Relaxed point defects in SnGeTi2Ru4 (I41/amd)

Each is one defect in a periodic cell, named by the atoms that it adds and removes. Nearby atoms may have rearranged, and its site needn't be the most stable one. Unless it was free, the lattice is the bulk crystal's, which may come from another functional.

Ti in place of one Ru atom (Ge24Ru95Sn24Ti49, charge +2), relaxed in r2SCAN:
192
Lattice="-9.2314 -9.2314 -6.1377 9.2314 -9.2314 -6.1377 6.1542 -6.1542 12.2753" pbc="T T T"
Ti 1.786 -16.924 -10.743
Sn 0.008 -15.389 -9.211
Ti 3.081 -15.276 -9.114
Ru 1.526 -19.959 -7.653
Ru 1.536 -16.99 -7.685
Ru -4.614 -13.79 -7.677
Ru -1.53 -13.79 -7.677
Ru 1.534 -13.764 -7.655
Ru 4.618 -13.776 -7.667
Ti 3.066 -18.46 -6.126
Ti 0 -15.39 -6.138
Sn 3.071 -15.387 -6.123
Ti -3.075 -12.314 -6.138
Ge -0.013 -12.3 -6.13
Ti 3.076 -12.298 -6.124
Ge 6.157 -12.304 -6.134
Sn -9.223 -9.23 -6.135
Sn -3.091 -9.217 -6.125
Sn 3.076 -9.229 -6.136
Ru 4.674 -20.002 -4.607
Ru -1.479 -16.924 -4.603
Ru 1.473 -16.925 -4.596
Ru 4.672 -16.925 -4.604
Ru 7.627 -13.851 -4.607
Ru -1.481 -13.847 -4.606
Ru 1.47 -13.843 -4.602
Ru 4.676 -13.845 -4.602
Ru -7.634 -10.771 -4.604
Ru -4.677 -10.784 -4.607
Ru -1.484 -10.767 -4.603
Ru 1.473 -10.769 -4.602
Ru 4.677 -10.768 -4.602
Ru 7.627 -10.777 -4.603
Ru -4.831 -7.694 -4.605
Ru -1.473 -7.694 -4.604
Ru 1.475 -7.694 -4.604
Ru 4.682 -7.694 -4.604
Ru 7.652 -7.694 -4.605
Sn 3.074 -18.465 -3.066
Ti 6.146 -18.457 -3.071
Ge -0.003 -15.387 -3.069
Ti 3.072 -15.382 -3.067
Ge 6.15 -15.385 -3.07
Sn -3.08 -12.314 -3.069
Ti -0.005 -12.307 -3.065
Sn 3.075 -12.308 -3.068
Ti 6.151 -12.308 -3.065
Sn 9.227 -12.319 -3.069
Ti 9.225 -9.254 -3.059
Ti -3.082 -9.229 -3.079
Ge -0.001 -9.233 -3.067
Ti 3.077 -9.231 -3.073
Ge 6.155 -9.232 -3.07
Sn -3.092 -6.17 -3.085
Ti -0.003 -6.156 -3.066
Sn 3.076 -6.159 -3.072
Ti 6.158 -6.159 -3.069
Ge -6.142 -9.317 -2.997
Ru 4.613 -23.016 -1.541
Ru 4.616 -20.063 -1.538
Ru -1.543 -16.864 -1.536
Ru 1.536 -16.863 -1.533
Ru 4.611 -16.859 -1.535
Ru 7.689 -16.862 -1.538
Ru -1.54 -13.912 -1.538
Ru 1.535 -13.909 -1.534
Ru 4.612 -13.908 -1.533
Ru 7.688 -13.911 -1.535
Ru -4.617 -10.715 -1.531
Ru -1.55 -10.705 -1.538
Ru 1.536 -10.707 -1.536
Ru 4.613 -10.707 -1.535
Ru 7.695 -10.711 -1.532
Ru -4.62 -7.754 -1.532
Ru -1.546 -7.757 -1.539
Ru 1.536 -7.757 -1.536
Ru 4.616 -7.757 -1.538
Ru 7.69 -7.758 -1.531
Ru -1.549 -4.558 -1.539
Ru 1.536 -4.559 -1.54
Ti 6.146 -21.519 -0.014
Ti 3.076 -18.464 -0.003
Sn 6.149 -18.453 0
Ti 9.222 -18.446 -0.001
Ti -0.003 -15.389 -0.003
Ge 3.072 -15.386 -0.001
Ti 6.148 -15.382 0.001
Ge 9.228 -15.383 -0.002
Ti -3.078 -12.314 -0.004
Sn -0.004 -12.306 -0.006
Ti 3.074 -12.308 -0.003
Sn 6.151 -12.308 0.001
Ti 9.224 -12.313 0.004
Ge -3.081 -9.232 0.001
Ti -0.003 -9.232 -0.001
Ge 3.077 -9.233 -0.001
Ti 6.153 -9.232 0.001
Ge 9.227 -9.232 0.011
Ti -3.081 -6.155 -0.005
Sn -0.005 -6.159 -0.004
Ti 3.078 -6.163 -0.009
Sn 6.154 -6.156 -0.003
Ti -0.003 -3.086 0.002
Ge 3.073 -3.106 -0.001
Ru 1.6 -20.006 1.531
Ru 4.55 -19.996 1.533
Ru 7.752 -20.004 1.533
Ru 1.599 -16.928 1.533
Ru 4.549 -16.922 1.535
Ru 7.75 -16.913 1.535
Ru 10.705 -16.921 1.534
Ru -4.555 -13.853 1.533
Ru -1.603 -13.847 1.526
Ru 1.595 -13.846 1.532
Ru 4.546 -13.847 1.536
Ru 7.75 -13.847 1.536
Ru 10.704 -13.849 1.537
Ru -1.604 -10.769 1.529
Ru 1.597 -10.771 1.533
Ru 4.551 -10.771 1.534
Ru 7.749 -10.77 1.538
Ru 10.705 -10.772 1.537
Ru -1.608 -7.692 1.53
Ru 1.599 -7.695 1.529
Ru 4.552 -7.694 1.532
Ru 1.597 -4.627 1.533
Ru 4.551 -4.621 1.531
Ge 3.08 -18.47 3.062
Ti 6.151 -18.455 3.064
Ge 9.227 -18.436 3.065
Sn -0.006 -15.385 3.052
Ti 3.072 -15.384 3.073
Sn 6.148 -15.382 3.071
Ti 9.228 -15.379 3.076
Sn 12.307 -15.387 3.07
Ge -3.08 -12.308 3.058
Ti -0.01 -12.311 3.054
Ge 3.074 -12.309 3.065
Ti 6.15 -12.309 3.066
Ge 9.228 -12.309 3.068
Ti 12.307 -12.31 3.067
Sn 0 -9.226 3.06
Ti 3.076 -9.228 3.066
Sn 6.15 -9.233 3.069
Ti 9.227 -9.234 3.075
Ti -0.004 -6.157 3.065
Ge 3.075 -6.159 3.067
Ti 6.153 -6.157 3.063
Ti 3.069 -3.095 3.068
Ru 1.54 -16.998 4.597
Ru 4.604 -16.984 4.605
Ru 7.688 -16.983 4.606
Ru 10.77 -16.984 4.607
Ru -1.541 -13.783 4.612
Ru 1.534 -13.787 4.599
Ru 4.609 -13.785 4.607
Ru 7.689 -13.785 4.604
Ru 10.77 -13.785 4.604
Ru -1.552 -10.812 4.583
Ru 1.537 -10.826 4.597
Ru 4.605 -10.836 4.604
Ru 7.689 -10.835 4.604
Ru 10.767 -10.836 4.605
Ru 1.536 -7.631 4.601
Ru 4.614 -7.631 4.601
Ru 1.535 -4.682 4.603
Ru 4.612 -4.68 4.602
Ti 0.004 -15.498 6.043
Ti 6.152 -15.386 6.134
Ti 12.313 -15.384 6.136
Ti 3.073 -12.312 6.144
Ge 6.154 -12.308 6.136
Ti 9.23 -12.311 6.139
Ge 12.309 -12.311 6.137
Ge 0.011 -12.224 6.061
Sn 3.075 -9.228 6.135
Ti 6.151 -9.235 6.132
Sn 9.229 -9.233 6.135
Ti 3.075 -6.156 6.139
Ge 6.152 -6.158 6.134
Sn 3.076 -3.085 6.143
Ru 1.477 -10.757 7.674
Ru 4.67 -10.776 7.669
Ru 7.628 -10.773 7.67
Ru 4.673 -7.695 7.672
Ru 7.625 -7.7 7.669
Ti 3.08 -9.229 9.204
Ge 6.142 -9.243 9.196
Ti 9.232 -9.244 9.191
Ti 6.153 -6.153 9.206
Ru 4.623 -7.753 10.743
Ru 7.687 -7.777 10.721

Ru in place of one Ge atom (Ge23Ru97Sn24Ti48, charge +2), relaxed in r2SCAN:
192
Lattice="-9.2314 -9.2314 -6.1377 9.2314 -9.2314 -6.1377 6.1542 -6.1542 12.2753" pbc="T T T"
Ru 1.603 -16.923 -10.74
Sn 0 -15.378 -9.218
Ti 3.084 -15.379 -9.209
Ru 1.559 -19.951 -7.696
Ru 1.56 -16.972 -7.697
Ru -4.619 -13.781 -7.673
Ru -1.539 -13.788 -7.676
Ru 1.54 -13.787 -7.676
Ru 4.619 -13.782 -7.673
Ti 3.016 -18.461 -6.129
Ti 0.002 -15.43 -6.148
Sn 3.082 -15.381 -6.139
Ti -3.073 -12.312 -6.136
Ge -0.001 -12.318 -6.137
Ti 3.074 -12.311 -6.136
Ge 6.156 -12.308 -6.14
Ti -6.155 -9.232 -6.139
Sn -3.076 -9.232 -6.139
Ti 0 -9.234 -6.139
Sn 3.076 -9.234 -6.138
Ti 6.157 -9.233 -6.138
Sn 9.233 -9.232 -6.131
Ru 4.675 -20.002 -4.601
Ru -1.484 -16.898 -4.58
Ru 1.482 -16.894 -4.578
Ru 4.676 -16.924 -4.603
Ru 7.631 -13.851 -4.608
Ru -1.477 -13.847 -4.602
Ru 1.477 -13.848 -4.603
Ru 4.679 -13.845 -4.605
Ru -7.628 -10.772 -4.603
Ru -4.675 -10.77 -4.607
Ru -1.474 -10.77 -4.604
Ru 1.474 -10.77 -4.604
Ru 4.676 -10.772 -4.607
Ru 7.629 -10.771 -4.602
Ru -4.674 -7.693 -4.607
Ru -1.476 -7.693 -4.603
Ru 1.477 -7.694 -4.603
Ru 4.675 -7.693 -4.606
Ru 7.63 -7.692 -4.603
Sn 3.08 -18.463 -3.064
Ti 6.152 -18.462 -3.068
Ge 0 -15.373 -3.061
Ti 3.083 -15.379 -3.068
Ge 6.155 -15.387 -3.07
Sn -3.077 -12.306 -3.068
Ti 0 -12.309 -3.066
Sn 3.076 -12.307 -3.068
Ti 6.149 -12.313 -3.071
Sn 9.232 -12.316 -3.078
Ge -6.145 -9.231 -3.075
Ti -3.078 -9.232 -3.069
Ge 0.001 -9.232 -3.068
Ti 3.081 -9.232 -3.069
Ge 6.146 -9.232 -3.076
Sn -3.076 -6.155 -3.068
Ti 0 -6.155 -3.065
Sn 3.076 -6.155 -3.069
Ti 6.147 -6.149 -3.071
Ti 9.231 -9.231 -3.038
Ru 7.674 -10.722 -1.558
Ru 7.674 -7.739 -1.558
Ru 4.619 -23.017 -1.533
Ru 4.62 -20.064 -1.533
Ru -1.54 -16.859 -1.536
Ru 1.539 -16.859 -1.536
Ru 4.617 -16.86 -1.533
Ru 7.695 -16.86 -1.534
Ru -1.538 -13.905 -1.53
Ru 1.538 -13.905 -1.529
Ru 4.616 -13.911 -1.533
Ru 7.691 -13.907 -1.536
Ru -4.617 -10.706 -1.535
Ru -1.539 -10.705 -1.533
Ru 1.54 -10.706 -1.533
Ru 4.618 -10.706 -1.535
Ru -4.618 -7.755 -1.535
Ru -1.537 -7.758 -1.535
Ru 1.539 -7.757 -1.534
Ru 4.62 -7.757 -1.536
Ru -1.538 -4.552 -1.535
Ru 1.54 -4.554 -1.536
Ti 6.156 -21.542 0.004
Ti 3.075 -18.462 -0.007
Sn 6.155 -18.461 -0.001
Ti 0 -15.386 0.002
Ge 3.076 -15.386 0.001
Ti 6.157 -15.383 0.004
Ge 9.232 -15.376 0
Ti -3.08 -12.303 -0.002
Sn 0 -12.306 0.002
Ti 3.08 -12.303 -0.002
Sn 6.15 -12.312 0.001
Ti 9.23 -12.264 -0.008
Ge -3.089 -9.231 0.001
Ti 0.001 -9.231 0.003
Ge 3.089 -9.231 0.001
Ti 6.215 -9.231 0.008
Ru 9.232 -9.231 0.003
Ti -3.079 -6.16 -0.004
Sn 0 -6.156 -0.002
Ti 3.08 -6.16 -0.005
Sn 6.15 -6.15 0
Ti 0.001 -3.076 0.004
Ge 3.076 -3.077 -0.002
Ru 1.599 -20 1.532
Ru 4.552 -19.996 1.531
Ru 7.758 -19.997 1.53
Ru 1.599 -16.924 1.534
Ru 4.553 -16.924 1.534
Ru 7.757 -16.923 1.533
Ru 10.707 -16.923 1.533
Ru -4.55 -13.85 1.534
Ru -1.602 -13.845 1.536
Ru 1.602 -13.847 1.535
Ru 4.551 -13.849 1.535
Ru 7.755 -13.846 1.536
Ru 10.706 -13.845 1.537
Ru -1.601 -10.768 1.534
Ru 1.601 -10.768 1.535
Ru 4.556 -10.771 1.537
Ru -1.602 -7.694 1.533
Ru 1.602 -7.695 1.533
Ru 4.555 -7.691 1.537
Ru 1.601 -4.62 1.531
Ru 4.554 -4.615 1.533
Ru 7.747 -10.797 1.559
Ru 10.715 -10.799 1.558
Ti 9.232 -9.231 3.039
Ge 3.076 -18.462 3.066
Ti 6.155 -18.463 3.066
Ge 9.232 -18.461 3.068
Sn 0 -15.384 3.069
Ti 3.076 -15.386 3.072
Sn 6.154 -15.387 3.069
Ti 9.231 -15.384 3.071
Sn 12.308 -15.386 3.069
Ge -3.074 -12.308 3.07
Ti 0.001 -12.307 3.065
Ge 3.077 -12.308 3.069
Ti 6.148 -12.315 3.071
Ge 9.231 -12.319 3.079
Ti 12.316 -12.314 3.071
Sn 0 -9.231 3.069
Ti 3.078 -9.23 3.07
Sn 6.151 -9.231 3.075
Ti 0.001 -6.154 3.066
Ge 3.077 -6.156 3.068
Ti 6.149 -6.147 3.072
Ti 3.083 -3.083 3.066
Ru 1.54 -16.988 4.602
Ru 4.617 -16.988 4.604
Ru 7.691 -16.989 4.604
Ru 10.77 -16.987 4.603
Ru -1.537 -13.785 4.604
Ru 1.539 -13.783 4.603
Ru 4.616 -13.787 4.603
Ru 7.691 -13.789 4.608
Ru 10.772 -13.789 4.607
Ru -1.538 -10.832 4.603
Ru 1.54 -10.833 4.603
Ru 4.613 -10.833 4.606
Ru 7.692 -10.835 4.602
Ru 10.77 -10.834 4.603
Ru 1.536 -7.628 4.604
Ru 4.614 -7.63 4.605
Ru 1.54 -4.677 4.602
Ru 4.615 -4.679 4.605
Ge 0.002 -12.308 6.137
Ti 3.078 -12.308 6.141
Ge 6.155 -12.308 6.141
Ti 9.231 -12.307 6.139
Ge 12.309 -12.308 6.139
Ti 0.001 -9.23 6.132
Sn 3.078 -9.23 6.138
Ti 6.156 -9.231 6.133
Sn 9.23 -9.231 6.131
Ti 3.074 -6.151 6.142
Ge 6.155 -6.155 6.139
Sn 3.081 -3.08 6.138
Ru 1.477 -10.767 7.672
Ru 4.679 -10.771 7.672
Ru 7.63 -10.769 7.672
Ru 4.679 -7.692 7.673
Ru 7.631 -7.693 7.672
Ti 3.079 -9.23 9.202
Ge 6.155 -9.232 9.206
Ti 9.232 -9.231 9.202
Ti 6.154 -6.154 9.21
Ru 4.618 -7.755 10.741
Ru 7.692 -7.755 10.741

One Ti vacancy (Ge24Ru96Sn24Ti47, charge -4), relaxed in r2SCAN:
191
Lattice="-9.2314 -9.2314 -6.1377 9.2314 -9.2314 -6.1377 6.1542 -6.1542 12.2753" pbc="T T T"
Ru 1.649 -16.891 -10.78
Sn 0 -15.474 -9.212
Ti 3.066 -15.411 -9.2
Ru 1.57 -19.952 -7.655
Ru 1.573 -16.973 -7.654
Ru -4.623 -13.78 -7.667
Ru -1.529 -13.788 -7.682
Ru 1.531 -13.787 -7.683
Ru 4.623 -13.78 -7.668
Ti 3.06 -18.463 -6.156
Ti 0.002 -15.42 -6.172
Sn 3.074 -15.393 -6.146
Ge -6.162 -12.298 -6.13
Ti -3.075 -12.313 -6.139
Ge 0 -12.319 -6.145
Ti 3.076 -12.312 -6.14
Ge 6.159 -12.298 -6.132
Ti -6.164 -9.231 -6.128
Ti 6.161 -9.231 -6.13
Sn 9.23 -9.231 -6.055
Ru 4.683 -20.008 -4.602
Ru -1.472 -16.927 -4.598
Ru 1.474 -16.928 -4.597
Ru 4.684 -16.921 -4.6
Ru 4.672 -13.85 -4.609
Ru -1.479 -13.849 -4.607
Ru 1.479 -13.85 -4.607
Ru 7.636 -13.849 -4.594
Ru -7.583 -10.801 -4.645
Ru -4.657 -10.766 -4.605
Ru -1.471 -10.771 -4.608
Ru 1.471 -10.771 -4.608
Ru 4.655 -10.767 -4.605
Ru 7.578 -10.801 -4.645
Ru -4.654 -7.694 -4.604
Ru -1.474 -7.69 -4.607
Ru 1.474 -7.69 -4.606
Ru 4.654 -7.694 -4.603
Ru 7.582 -7.66 -4.643
Sn 3.079 -18.465 -3.073
Ti 6.152 -18.466 -3.066
Ge 0.001 -15.39 -3.079
Ti 3.078 -15.389 -3.08
Ge 6.155 -15.379 -3.072
Ti -6.167 -12.281 -3.067
Sn -3.077 -12.312 -3.073
Ti -0.001 -12.313 -3.074
Sn 3.076 -12.312 -3.073
Ti 6.163 -12.282 -3.067
Sn 9.229 -12.22 -3.077
Ge -6.22 -9.231 -3.075
Ti -3.082 -9.231 -3.075
Ge 0.001 -9.231 -3.072
Ti 3.084 -9.231 -3.076
Ge 6.218 -9.231 -3.075
Sn -3.077 -6.151 -3.067
Sn 3.077 -6.15 -3.067
Ti 6.166 -6.18 -3.062
Ti -0.001 -6.15 -3.063
Ru 4.623 -23.023 -1.544
Ru 4.614 -20.064 -1.536
Ru -1.54 -16.863 -1.534
Ru 1.543 -16.863 -1.532
Ru 4.616 -16.864 -1.535
Ru 7.693 -16.865 -1.536
Ru -1.536 -13.912 -1.54
Ru 1.537 -13.912 -1.538
Ru 4.611 -13.913 -1.53
Ru 7.697 -13.907 -1.545
Ru -4.598 -10.706 -1.536
Ru -1.534 -10.709 -1.538
Ru 1.535 -10.71 -1.537
Ru 4.597 -10.705 -1.535
Ru 7.66 -10.72 -1.518
Ru -4.6 -7.758 -1.533
Ru -1.531 -7.754 -1.536
Ru 1.531 -7.753 -1.536
Ru 4.6 -7.758 -1.534
Ru 7.659 -7.742 -1.515
Ru -1.542 -4.551 -1.538
Ru 1.541 -4.552 -1.537
Ge 9.232 -9.231 -0.085
Ti 6.154 -21.562 0.022
Ti 3.083 -18.472 0.001
Sn 6.155 -18.469 0
Ti 9.227 -18.469 0.001
Ti 0.001 -15.388 0
Ge 3.079 -15.387 -0.003
Ti 6.16 -15.381 -0.005
Ge 9.23 -15.375 -0.008
Sn -6.159 -12.301 -0.01
Ti -3.08 -12.307 -0.01
Sn -0.001 -12.311 -0.003
Ti 3.08 -12.306 -0.01
Sn 6.159 -12.3 -0.01
Ti 9.231 -12.274 -0.036
Ge -3.077 -9.232 0
Ti 0 -9.231 0.001
Ge 3.078 -9.229 -0.001
Ti 6.171 -9.231 -0.018
Ti -3.075 -6.15 -0.002
Sn 6.157 -6.161 -0.009
Sn -0.001 -6.147 0.001
Ti 3.074 -6.149 -0.001
Ti -0.002 -3.054 0.021
Ru 1.6 -19.998 1.533
Ru 4.56 -19.998 1.544
Ru 7.75 -19.998 1.543
Ru 1.602 -16.922 1.533
Ru 4.555 -16.921 1.53
Ru 7.754 -16.92 1.53
Ru 10.706 -16.922 1.53
Ru -4.555 -13.847 1.524
Ru -1.6 -13.85 1.527
Ru 1.601 -13.849 1.532
Ru 4.554 -13.844 1.53
Ru 7.753 -13.844 1.53
Ru 10.708 -13.846 1.529
Ru -1.598 -10.772 1.533
Ru 1.598 -10.772 1.534
Ru 4.549 -10.775 1.537
Ru 7.757 -10.768 1.541
Ru 10.706 -10.769 1.54
Ru -1.599 -7.696 1.532
Ru 1.598 -7.697 1.533
Ru 4.546 -7.688 1.536
Ru 1.592 -4.617 1.544
Ru 4.557 -4.619 1.528
Ti -0.002 -18.459 3.071
Ge 3.079 -18.471 3.068
Ti 6.157 -18.478 3.063
Ge 9.23 -18.47 3.067
Sn 0 -15.386 3.07
Ti 3.078 -15.386 3.07
Sn 6.155 -15.384 3.063
Ti 9.231 -15.382 3.066
Sn 12.306 -15.383 3.066
Ge -3.077 -12.313 3.07
Ti -0.006 -12.314 3.069
Ge 3.078 -12.308 3.067
Ti 6.16 -12.304 3.057
Ge 9.233 -12.306 3.061
Ti 12.311 -12.31 3.063
Sn -0.001 -9.232 3.069
Ti 3.075 -9.23 3.069
Sn 6.153 -9.23 3.062
Ti 9.233 -9.233 3.062
Ti 6.155 -6.156 3.056
Ti -0.001 -6.139 3.063
Ge 3.074 -6.146 3.065
Ru 1.546 -16.989 4.595
Ru 4.616 -16.983 4.598
Ru 7.692 -16.984 4.599
Ru 10.762 -16.989 4.593
Ru -1.546 -13.793 4.593
Ru 1.544 -13.78 4.596
Ru 4.619 -13.782 4.6
Ru 7.691 -13.782 4.6
Ru 10.765 -13.778 4.595
Ru -1.537 -10.833 4.601
Ru 1.537 -10.834 4.603
Ru 4.615 -10.83 4.601
Ru 7.691 -10.831 4.605
Ru 10.773 -10.832 4.607
Ru 1.536 -7.632 4.601
Ru 4.615 -7.633 4.599
Ru 1.532 -4.675 4.591
Ru 4.617 -4.681 4.603
Sn 3.08 -15.386 6.131
Ti 6.155 -15.387 6.131
Sn 9.229 -15.385 6.13
Ge -0.009 -12.319 6.147
Ti 3.073 -12.31 6.143
Ge 6.156 -12.306 6.137
Ti 9.237 -12.309 6.142
Ge 12.317 -12.319 6.146
Sn 3.075 -9.23 6.135
Ti 6.154 -9.229 6.133
Sn 9.233 -9.232 6.136
Ge 6.152 -6.153 6.133
Ti 3.07 -6.147 6.132
Ru 1.478 -10.767 7.668
Ru 4.679 -10.768 7.67
Ru 7.628 -10.767 7.672
Ru 4.675 -7.69 7.664
Ru 7.631 -7.691 7.665
Ti 3.079 -9.226 9.207
Ge 6.153 -9.225 9.209
Ti 6.151 -6.152 9.221
Ru 4.623 -7.746 10.731
Ru 7.682 -7.746 10.732

One Ru vacancy (Ge24Ru95Sn24Ti48, charge -2), relaxed in r2SCAN:
191
Lattice="-9.2314 -9.2314 -6.1377 9.2314 -9.2314 -6.1377 6.1542 -6.1542 12.2753" pbc="T T T"
Sn 0.074 -18.377 -12.188
Sn 0.074 -15.474 -9.292
Ti 3.029 -15.458 -9.266
Ti 0.042 -18.44 -9.235
Ti -3.073 -15.387 -9.203
Ru 1.538 -19.943 -7.67
Ru -4.622 -13.781 -7.668
Ru -1.52 -13.808 -7.697
Ru 1.531 -13.798 -7.685
Ru 4.599 -13.8 -7.689
Ru 1.536 -16.995 -7.643
Ti 0 -15.389 -6.155
Ge 0.003 -18.459 -6.132
Ti 3.078 -18.467 -6.134
Sn -3.074 -15.384 -6.144
Sn 3.073 -15.391 -6.141
Ti -3.081 -12.309 -6.139
Ge -0.003 -12.321 -6.149
Ti 3.071 -12.322 -6.149
Ge 6.152 -12.31 -6.147
Ti -6.205 -9.163 -6.079
Sn -3.081 -9.231 -6.135
Ti -0.001 -9.233 -6.14
Sn 3.074 -9.237 -6.141
Ti 6.161 -9.233 -6.14
Ru 4.68 -20.007 -4.6
Ru -1.478 -16.924 -4.602
Ru 1.477 -16.925 -4.578
Ru 4.677 -16.928 -4.6
Ru 4.674 -13.851 -4.607
Ru -1.479 -13.848 -4.606
Ru 1.475 -13.85 -4.604
Ru 7.626 -13.85 -4.607
Ru -7.63 -10.799 -4.601
Ru -4.685 -10.769 -4.604
Ru -1.475 -10.774 -4.607
Ru 1.473 -10.775 -4.607
Ru 4.676 -10.777 -4.609
Ru 7.633 -10.767 -4.609
Ru -4.676 -7.694 -4.604
Ru -1.467 -7.694 -4.603
Ru 1.478 -7.694 -4.604
Ru 4.646 -7.694 -4.603
Ru 7.587 -7.694 -4.603
Ti 3.087 -21.547 -3.062
Ti 0.002 -18.463 -3.061
Sn 3.083 -18.47 -3.058
Ti 6.157 -18.471 -3.058
Ge 0 -15.388 -3.07
Ti 3.078 -15.388 -3.071
Ge 6.154 -15.387 -3.072
Sn -3.084 -12.306 -3.073
Ti -0.003 -12.311 -3.07
Sn 3.077 -12.311 -3.073
Ti 6.159 -12.302 -3.075
Sn 9.231 -12.314 -3.073
Ge -6.239 -9.168 -3.138
Ti -3.086 -9.234 -3.075
Ge -0.001 -9.233 -3.073
Ti 3.077 -9.233 -3.077
Ge 6.152 -9.228 -3.077
Sn -3.081 -6.158 -3.072
Ti -0.003 -6.155 -3.066
Sn 3.073 -6.151 -3.066
Ru 4.62 -23.024 -1.527
Ru 4.628 -20.079 -1.518
Ru -1.54 -16.865 -1.534
Ru 1.543 -16.864 -1.525
Ru 4.617 -16.861 -1.53
Ru 7.692 -16.86 -1.536
Ru -1.539 -13.91 -1.545
Ru 1.539 -13.91 -1.535
Ru 4.617 -13.907 -1.535
Ru 7.692 -13.908 -1.538
Ru -4.629 -10.698 -1.547
Ru -1.542 -10.709 -1.538
Ru 1.539 -10.711 -1.536
Ru 4.616 -10.707 -1.538
Ru 7.706 -10.695 -1.548
Ru -4.623 -7.76 -1.539
Ru -1.54 -7.758 -1.536
Ru 1.536 -7.758 -1.535
Ru 4.613 -7.756 -1.533
Ru 7.696 -7.75 -1.54
Ru -1.544 -4.554 -1.538
Ru 1.534 -4.553 -1.533
Ti 6.196 -21.565 0.031
Ti 3.084 -18.472 0.008
Sn 6.155 -18.459 0.005
Ti -0.001 -15.386 0.003
Ge 3.076 -15.388 0.004
Ti 6.154 -15.382 0.004
Ge 9.23 -15.382 0
Ti -3.081 -12.307 -0.01
Sn -0.002 -12.311 -0.004
Ti 3.079 -12.31 -0.004
Sn 6.159 -12.302 -0.006
Ti 9.236 -12.302 -0.009
Ge -3.085 -9.233 -0.004
Ti -0.002 -9.234 0.001
Ge 3.079 -9.233 0
Ti 6.162 -9.227 -0.007
Ti -3.088 -6.161 -0.013
Sn -0.005 -6.157 0
Ti 3.076 -6.156 -0.003
Ti -0.002 -3.066 0.003
Ge 3.071 -3.075 0.004
Ru 1.599 -19.998 1.541
Ru 4.557 -20.007 1.541
Ru 7.757 -19.975 1.534
Ru 1.597 -16.923 1.543
Ru 4.55 -16.923 1.538
Ru 7.754 -16.9 1.531
Ru 10.71 -16.922 1.533
Ru -4.555 -13.85 1.532
Ru -1.605 -13.851 1.512
Ru 1.601 -13.849 1.533
Ru 4.552 -13.844 1.533
Ru 7.755 -13.838 1.534
Ru 10.71 -13.847 1.536
Ru -1.601 -10.77 1.529
Ru 1.601 -10.773 1.532
Ru 4.555 -10.771 1.533
Ru 7.757 -10.766 1.534
Ru 10.712 -10.773 1.541
Ru -1.605 -7.697 1.533
Ru 1.6 -7.704 1.533
Ru 4.553 -7.695 1.533
Ru 1.599 -4.64 1.537
Ru 4.555 -4.621 1.534
Ti -0.008 -18.452 3.079
Ge 3.075 -18.464 3.077
Ti 6.154 -18.475 3.065
Ge 9.227 -18.467 3.063
Sn -0.006 -15.384 3.073
Ti 3.066 -15.382 3.083
Sn 6.15 -15.385 3.069
Ti 9.23 -15.385 3.071
Sn 12.312 -15.389 3.075
Ge -3.074 -12.314 3.066
Ti 0 -12.308 3.066
Ge 3.071 -12.31 3.074
Ti 6.154 -12.308 3.064
Ge 9.233 -12.308 3.068
Sn -0.001 -9.236 3.07
Ti 3.072 -9.238 3.076
Sn 6.153 -9.232 3.068
Ti -0.001 -6.158 3.062
Ge 3.075 -6.16 3.067
Ti 6.154 -6.155 3.062
Ti 3.077 -3.076 3.071
Ru 1.521 -16.974 4.621
Ru 4.61 -16.988 4.605
Ru 7.689 -16.99 4.601
Ru 10.764 -16.992 4.598
Ru -1.542 -13.778 4.575
Ru 1.531 -13.782 4.609
Ru 4.616 -13.785 4.604
Ru 7.691 -13.784 4.602
Ru 10.768 -13.787 4.603
Ru -1.54 -10.83 4.602
Ru 1.526 -10.845 4.614
Ru 4.614 -10.833 4.604
Ru 7.691 -10.832 4.605
Ru 10.77 -10.835 4.609
Ru 1.538 -7.632 4.602
Ru 4.615 -7.635 4.603
Ru 1.538 -4.682 4.604
Ru 4.614 -4.682 4.602
Ti 3.069 -12.308 6.142
Ge 6.154 -12.31 6.142
Ti 9.231 -12.31 6.144
Ge 12.307 -12.315 6.147
Ti 0.001 -9.235 6.136
Sn 3.071 -9.237 6.139
Ti 6.152 -9.232 6.138
Sn 9.232 -9.232 6.142
Ti 3.077 -6.156 6.142
Ge 6.153 -6.156 6.136
Sn 3.078 -3.077 6.136
Ge -0.086 -12.374 6.207
Ru 1.471 -10.774 7.672
Ru 4.679 -10.769 7.674
Ru 7.627 -10.767 7.675
Ru 4.674 -7.695 7.672
Ru 7.628 -7.693 7.673
Ti 3.074 -9.234 9.207
Ge 6.151 -9.222 9.215
Ti 6.151 -6.154 9.224
Ru 4.634 -7.735 10.764
Ru 7.682 -7.744 10.753
